Relaxed structures: P4/nmm LaOCl(001) on P21/c Ca3WO6(001)

2 cells of LaOCl(001) on 1 of Ca3WO6(001), with [1-10] along [100]; the film is strained by +0.2% and −4.8% in the plane and +2.9% along its normal. The learned potential PET-MAD placed the film on the substrate, for up to three pairs of terminations. DFT then relaxed up to 6 Å on each side of the interface, with the rest of the substrate held and the rest of the film rigid, and the same atoms of each slab alone.

The interface (15 Ca, 12 Cl, 12 La, 42 O and 5 W atoms), relaxed in r2SCAN+rVV10:
86
Lattice="5.5181 0 0 0 5.8114 0 0 0 53.76" pbc="T T F"
O 0.948 4.418 6.752
O 1.636 1.131 7.282
Ca 2.792 3.073 7.321
W 0.288 5.799 7.72
O 4.601 1.487 7.915
O 4.194 4.713 8.027
Ca 3.065 0.414 9.381
Ca 5.452 3.156 9.441
O 0.895 5.412 9.391
O 2.243 2.666 9.626
O 3.798 4.499 10.92
O 4.402 1.844 11.001
W 2.839 2.919 11.436
Ca 0.091 5.791 11.51
O 1.284 3.922 11.857
O 1.936 1.302 12.019
O 3.485 3.217 13.248
Ca 0.178 2.558 13.396
Ca 2.752 5.464 13.493
O 4.964 0.311 13.642
O 0.994 4.208 14.87
O 1.647 1.016 15.032
W 0.073 0 15.436
Ca 2.833 2.906 15.436
O 4.019 4.796 15.841
O 4.671 1.604 16.003
O 0.702 5.5 17.231
Ca 2.913 0.348 17.38
Ca 5.487 3.253 17.477
O 2.18 2.595 17.625
O 3.729 4.51 18.853
O 4.381 1.89 19.016
Ca 0.049 0 19.42
W 2.808 2.906 19.42
O 1.235 3.922 19.824
O 1.887 1.302 19.986
O 3.429 3.217 21.216
Ca 0.122 2.554 21.352
Ca 2.698 5.469 21.46
O 4.926 0.294 21.568
O 0.886 4.168 22.914
O 1.568 1.019 23.034
W 5.469 0.013 23.397
Ca 2.814 2.944 23.435
O 3.837 4.897 23.691
O 4.611 1.655 23.88
Ca 2.654 0.473 25.123
Ca 0.236 3.204 25.13
O 0.451 5.504 25.195
O 2.248 2.562 25.67
Cl 5.136 2.417 27.607
Cl 2.523 5.346 27.626
La 2.429 2.47 28.8
La 5.215 5.375 28.938
O 1.073 1.017 30.13
O 3.824 1.016 30.139
O 1.074 3.914 30.123
O 3.824 3.915 30.136
La 5.201 2.467 31.384
La 2.453 5.372 31.39
Cl 2.447 2.465 32.75
Cl 5.207 5.371 32.75
Cl 5.207 2.467 34.6
Cl 2.447 5.373 34.6
La 2.446 2.468 35.965
La 5.205 5.374 35.965
O 1.066 1.015 37.22
O 3.825 1.015 37.221
O 1.065 3.921 37.221
O 3.825 3.92 37.22
La 5.205 2.469 38.476
La 2.446 5.375 38.476
Cl 2.447 2.465 39.842
Cl 5.207 5.371 39.842
Cl 5.207 2.467 41.692
Cl 2.447 5.373 41.692
La 2.448 2.469 43.071
La 5.207 5.375 43.071
O 1.072 1.017 44.322
O 3.831 1.015 44.324
O 1.072 3.921 44.324
O 3.831 3.923 44.322
La 5.21 2.472 45.577
La 2.451 5.378 45.577
Cl 2.452 2.468 47.027
Cl 5.211 5.373 47.027

The strained slab of P4/nmm LaOCl(001) alone (12 Cl, 12 La and 12 O atoms), relaxed in r2SCAN+rVV10:
36
Lattice="5.5181 0 0 0 5.8114 0 0 0 33.6" pbc="T T F"
Cl 5.201 2.464 7.013
Cl 2.442 5.369 7.013
La 2.441 2.469 8.45
La 5.201 5.374 8.45
O 1.062 1.014 9.705
O 3.822 1.014 9.706
O 1.062 3.92 9.705
O 3.821 3.92 9.705
La 5.201 2.467 10.961
La 2.442 5.373 10.961
Cl 2.442 2.466 12.331
Cl 5.201 5.371 12.331
Cl 5.201 2.468 14.181
Cl 2.442 5.374 14.181
La 2.44 2.469 15.546
La 5.199 5.375 15.546
O 1.06 1.015 16.801
O 3.819 1.015 16.802
O 1.06 3.921 16.802
O 3.819 3.921 16.801
La 5.199 2.47 18.057
La 2.44 5.375 18.057
Cl 2.442 2.466 19.423
Cl 5.201 5.371 19.423
Cl 5.201 2.468 21.273
Cl 2.442 5.374 21.273
La 2.443 2.47 22.652
La 5.202 5.375 22.652
O 1.066 1.018 23.903
O 3.825 1.016 23.905
O 1.066 3.921 23.905
O 3.825 3.924 23.903
La 5.204 2.473 25.159
La 2.445 5.378 25.159
Cl 2.446 2.468 26.608
Cl 5.205 5.374 26.608

The interface (15 Ca, 12 Cl, 12 La, 42 O and 5 W atoms), relaxed in r2SCAN+rVV10:
86
Lattice="5.5181 0 0 0 5.8114 0 0 0 53.76" pbc="T T F"
O 0.672 5.48 6.782
Ca 2.68 0.311 7.123
O 2.389 2.595 7.104
Ca 0.253 3.37 7.147
O 3.769 4.553 8.398
O 4.558 1.985 8.581
Ca 0.073 0.022 8.91
W 2.929 2.909 8.904
O 1.299 3.881 9.287
O 2.031 1.234 9.387
O 3.476 3.202 10.733
Ca 0.183 2.562 10.858
Ca 2.757 5.456 10.957
O 4.964 0.319 11.117
O 0.994 4.208 12.334
O 1.647 1.016 12.496
W 0.073 0 12.901
Ca 2.833 2.906 12.901
O 4.019 4.796 13.305
O 4.671 1.604 13.467
O 0.702 5.5 14.696
Ca 2.913 0.348 14.844
Ca 5.487 3.253 14.941
O 2.18 2.595 15.089
O 3.729 4.51 16.318
O 4.381 1.89 16.48
Ca 0.049 0 16.884
W 2.808 2.906 16.884
O 1.235 3.922 17.289
O 1.887 1.302 17.451
O 3.436 3.217 18.679
Ca 0.129 2.558 18.828
Ca 2.703 5.464 18.924
O 4.915 0.311 19.073
O 0.945 4.208 20.301
O 1.626 1 20.46
W 0.034 0.025 20.868
Ca 2.765 2.907 20.85
O 4.61 1.624 21.333
O 3.99 4.766 21.287
Ca 2.913 0.351 22.74
O 0.613 5.605 22.679
Ca 5.383 3.33 22.903
O 1.936 2.423 23.08
O 4.159 1.854 24.138
O 3.766 4.512 24.331
W 2.668 3.046 24.696
Ca 5.457 0.194 24.925
O 1.121 4.016 24.921
O 2.492 2.012 26.14
Cl 5.432 1.53 27.404
Cl 2.853 4.732 27.453
La 2.741 1.695 28.755
La 0 4.595 28.881
O 1.379 0.233 30.078
O 4.138 0.23 30.098
O 1.377 3.133 30.059
O 4.136 3.132 30.063
La 5.511 1.682 31.331
La 2.76 4.591 31.329
Cl 2.757 1.681 32.695
Cl 5.516 4.586 32.695
Cl 5.516 1.683 34.545
Cl 2.757 4.589 34.545
La 2.755 1.684 35.91
La 5.514 4.59 35.91
O 1.375 0.23 37.165
O 4.134 0.231 37.166
O 1.375 3.136 37.166
O 4.135 3.136 37.165
La 5.515 1.685 38.421
La 2.756 4.59 38.421
Cl 2.757 1.681 39.787
Cl 5.516 4.586 39.787
Cl 5.516 1.683 41.637
Cl 2.757 4.589 41.637
La 2.758 1.685 43.016
La 5.517 4.591 43.016
O 1.381 0.233 44.267
O 4.141 0.231 44.269
O 1.382 3.136 44.269
O 4.14 3.139 44.267
La 0.002 1.688 45.523
La 2.76 4.593 45.523
Cl 2.762 1.683 46.972
Cl 0.003 4.589 46.972
